Relaxed structures: Pm-3m Ti3AlC(100) on Fm-3m TiN(100)

1 cell of Ti3AlC(100) on 2 of TiN(100), with [001] along [001]; the film is strained by +1.7% and +1.7% in the plane and −0.9% along its normal. The learned potential PET-MAD placed the film on the substrate, for up to three pairs of terminations. DFT then relaxed up to 6 Å on each side of the interface, with the rest of the substrate held and the rest of the film rigid, and the same atoms of each slab alone.

The interface (3 Al, 3 C, 12 N and 21 Ti atoms), relaxed in r2SCAN+rVV10:
39
Lattice="2.9929 2.9929 0 -2.9929 2.9929 0 0 0 36" pbc="T T F"
N -2.991 2.993 6.527
N 0.001 2.993 6.527
Ti -1.496 4.487 6.709
Ti 1.497 4.487 6.709
Ti -0.002 2.991 8.71
Ti 2.991 2.991 8.71
N -1.497 4.488 8.69
N 1.496 4.488 8.69
Ti 1.494 1.496 10.79
N 0 2.992 10.82
Ti 1.494 4.489 10.79
N 0 5.984 10.82
N 1.495 1.496 12.915
Ti -0.002 2.992 12.941
Ti 2.991 2.993 12.915
N 1.495 4.489 12.915
Ti 1.494 1.496 15.04
N -0.002 2.993 15.05
N 2.992 2.992 15.047
Ti 1.495 4.489 15.039
Ti -0.001 2.992 17.085
N 1.495 1.496 17.163
N 1.495 4.489 17.163
Ti 2.992 2.992 17.256
Ti 1.496 1.496 19.255
C 2.992 2.992 19.326
Ti 1.495 4.489 19.255
Al -0.001 2.992 21.378
Ti 2.992 2.992 21.39
C 2.992 2.992 23.453
Ti -1.497 4.488 23.478
Ti 1.496 4.488 23.478
Al -0.002 2.993 25.525
Ti 0.001 5.984 25.526
Ti -1.496 1.497 27.568
C 2.989 2.99 27.588
Ti -1.499 4.486 27.568
Al -0.001 2.993 29.473
Ti -0.001 0 29.577

The strained slab of Pm-3m Ti3AlC(100) alone (3 Al, 3 C and 9 Ti atoms), relaxed in r2SCAN+rVV10:
15
Lattice="2.9929 2.9929 0 -2.9929 2.9929 0 0 0 24" pbc="T T F"
C -2.989 2.989 6.765
Ti -1.493 1.493 7.042
Ti -1.493 4.486 7.043
Ti -2.989 2.989 8.964
Al 0.004 2.989 8.951
Ti -1.493 1.493 11.038
C -2.99 2.989 11.028
Ti -1.493 4.486 11.038
Ti -2.988 2.988 13.104
Al 0.002 2.99 13.103
Ti -1.492 1.494 15.146
Ti -1.495 4.483 15.146
C 0.001 5.98 15.166
Al 0.004 2.99 17.051
Ti -2.99 2.991 17.155

The interface (3 Al, 3 C, 12 N and 21 Ti atoms), relaxed in r2SCAN+rVV10:
39
Lattice="2.9929 2.9929 0 -2.9929 2.9929 0 0 0 36" pbc="T T F"
N -2.991 2.993 6.523
N 0.001 2.993 6.523
Ti -1.496 4.487 6.705
Ti 1.497 4.487 6.705
Ti -0.002 2.991 8.706
Ti 2.991 2.991 8.706
N -1.497 4.488 8.686
N 1.496 4.488 8.686
Ti 1.494 1.496 10.786
N 0 2.992 10.816
Ti 1.494 4.489 10.786
N 0 5.984 10.816
N 1.495 1.496 12.909
Ti -0.002 2.992 12.929
Ti 2.991 2.993 12.929
N 1.494 4.489 12.893
N -0.002 2.992 15.038
N 2.991 2.992 15.038
Ti 1.495 4.489 15.001
Ti 1.495 1.496 15.07
Ti -0.002 2.992 17.087
Ti 2.991 2.992 17.087
N 1.495 1.496 17.164
N 1.495 4.488 17.154
Ti 1.495 1.495 19.208
Al 1.495 4.488 19.227
Ti -0.001 2.991 21.17
Ti 2.992 2.991 21.17
C -1.497 4.488 21.281
Ti -1.497 4.487 23.308
Al 1.495 4.488 23.303
C 1.495 1.496 25.386
Ti -0.001 2.992 25.374
Ti 0 5.983 25.373
Al -1.497 1.497 27.447
Ti 1.495 1.495 27.421
Ti 0.001 2.99 29.312
Ti -0.001 5.984 29.314
C -1.496 4.488 29.595

The strained slab of Pm-3m Ti3AlC(100) alone (3 Al, 3 C and 9 Ti atoms), relaxed in r2SCAN+rVV10:
15
Lattice="2.9929 2.9929 0 -2.9929 2.9929 0 0 0 24" pbc="T T F"
Ti -1.493 4.485 6.777
Al 1.5 4.484 6.899
Ti 0.003 2.988 8.807
C -1.494 4.484 8.803
Ti 0.003 5.98 8.807
Ti -1.493 4.484 10.865
Al 1.5 4.484 10.879
Ti 0.003 2.988 12.935
C -1.494 4.485 12.947
Ti 0.004 5.979 12.934
Al -1.492 1.494 15.007
Ti -1.493 4.484 14.981
Ti 0.005 2.986 16.872
Ti 0.004 5.981 16.874
C -1.492 4.485 17.156
